Relaxed structures: P63/mmc Ti(10-11) on P42/mnm IrO2(101)

3 cells of Ti(10-11) on 2 of IrO2(101), with [01-1-1] along [1-1-1]; the film is strained by +3.5% and +1.7% in the plane and −2.8% along its normal. The learned potential PET-MAD placed the film on the substrate, for up to three pairs of terminations. DFT then relaxed up to 6 Å on each side of the interface, with the rest of the substrate held and the rest of the film rigid, and the same atoms of each slab alone.

The interface (Ir20O40Ti36), relaxed in r2SCAN+rVV10:
96
Lattice="4.4701 5.4736 0 -4.4701 5.4736 0 0 0 38.4" pbc="T T F"
O 0.859 3.43 7.11
O -3.102 6.166 7.112
O 1.369 6.166 7.112
O 0.859 8.904 7.11
Ir 0.114 1.889 7.911
Ir -2.353 4.625 7.911
Ir 2.117 4.625 7.911
Ir 0.114 7.362 7.911
O -1.372 2.982 8.677
O -0.87 5.719 8.678
O 3.6 5.719 8.678
O -1.372 8.456 8.677
O 0.831 1.629 9.714
O -3.064 4.37 9.716
O 1.407 4.37 9.716
O 0.831 7.103 9.714
Ir -2.217 2.737 10.469
Ir -0.021 5.474 10.47
Ir 4.449 5.474 10.47
Ir -2.217 8.211 10.469
O -0.849 3.854 11.276
O -1.389 6.591 11.276
O 3.081 6.591 11.276
O -0.849 9.327 11.276
O 1.38 2.519 12.269
O -3.615 5.256 12.269
O 0.855 5.256 12.269
O 1.38 7.992 12.269
Ir 0 3.646 13.065
Ir -2.235 6.383 13.065
Ir 2.235 6.383 13.065
Ir 0 9.12 13.065
O -1.415 4.746 13.846
O 3.073 4.763 13.842
O -0.811 7.479 13.822
O -0.837 2.023 13.861
O -3.083 6.182 14.849
O 0.861 3.452 14.851
O 1.4 6.17 14.863
O 0.833 8.903 14.859
Ir -0.001 1.841 15.646
Ir -2.239 4.56 15.641
Ir 2.287 4.568 15.638
Ir -0.033 7.276 15.623
O -1.372 2.965 16.41
O -0.856 5.66 16.365
O 3.639 5.701 16.405
O -1.362 8.425 16.351
O 0.836 1.705 17.489
O -3.011 4.462 17.536
O 1.559 4.394 17.551
O 0.593 7.148 17.581
Ir 0.034 5.345 18.33
Ir -2.215 8.198 18.344
Ir 2.085 8.216 18.323
Ir 0.083 0.133 18.427
O 2.77 6.383 19.051
O -0.851 3.731 19.162
O -1.469 6.426 19.181
O -0.707 9.374 19.268
Ti 0.162 7.517 19.684
Ti 2.001 4.71 19.954
Ti -1.044 2.132 20.341
Ti -2.785 7.096 20.491
Ti -0.862 4.942 20.707
Ti 0.662 10 20.671
Ti 0.678 3.307 22.488
Ti -0.994 8.581 22.491
Ti -2.293 3.157 22.584
Ti 0.775 6.198 22.617
Ti 3.663 6.053 22.781
Ti -2.359 6.065 22.895
Ti 2.128 4.447 24.637
Ti -0.788 4.498 24.592
Ti 0.628 9.895 24.606
Ti 0.67 1.921 25.007
Ti -0.82 7.395 25.007
Ti 2.16 7.395 25.007
Ti -2.314 5.687 26.767
Ti 0.666 5.687 26.767
Ti 3.646 5.687 26.767
Ti -0.812 3.19 27.177
Ti 2.168 3.19 27.177
Ti 0.678 8.663 27.177
Ti 0.67 1.493 28.915
Ti -0.82 6.967 28.915
Ti 2.16 6.967 28.915
Ti -2.289 4.513 29.37
Ti 0.691 4.513 29.37
Ti 3.671 4.513 29.37
Ti -0.816 2.717 30.929
Ti 2.164 2.717 30.929
Ti 0.674 8.191 30.929
Ti -3.779 5.696 31.346
Ti -0.799 5.696 31.346
Ti 2.182 5.696 31.346

The strained slab of P63/mmc Ti(10-11) alone (Ti36), relaxed in r2SCAN+rVV10:
36
Lattice="4.4701 5.4736 0 -4.4701 5.4736 0 0 0 24" pbc="T T F"
Ti -0.81 1.858 6.47
Ti -2.302 7.332 6.471
Ti 0.678 7.331 6.469
Ti -3.768 4.919 6.893
Ti -0.787 4.919 6.893
Ti 2.193 4.92 6.894
Ti -2.294 3.111 8.514
Ti 0.686 3.114 8.515
Ti -0.805 8.586 8.514
Ti -2.27 6.103 8.957
Ti 0.71 6.104 8.957
Ti 3.692 6.104 8.957
Ti -0.787 4.441 10.708
Ti 2.193 4.442 10.708
Ti 0.703 9.915 10.708
Ti 0.713 1.934 11.117
Ti -0.777 7.407 11.117
Ti 2.203 7.407 11.117
Ti -2.271 5.699 12.877
Ti 0.709 5.699 12.877
Ti 3.689 5.699 12.877
Ti -0.768 3.202 13.286
Ti 2.212 3.202 13.286
Ti 0.721 8.676 13.286
Ti 0.713 1.506 15.024
Ti -0.777 6.979 15.024
Ti 2.203 6.979 15.024
Ti -2.245 4.525 15.48
Ti 0.735 4.525 15.48
Ti -0.756 9.999 15.48
Ti -0.773 2.73 17.039
Ti 2.208 2.73 17.039
Ti 0.717 8.204 17.039
Ti -3.735 5.708 17.455
Ti -0.755 5.708 17.455
Ti 2.225 5.708 17.455
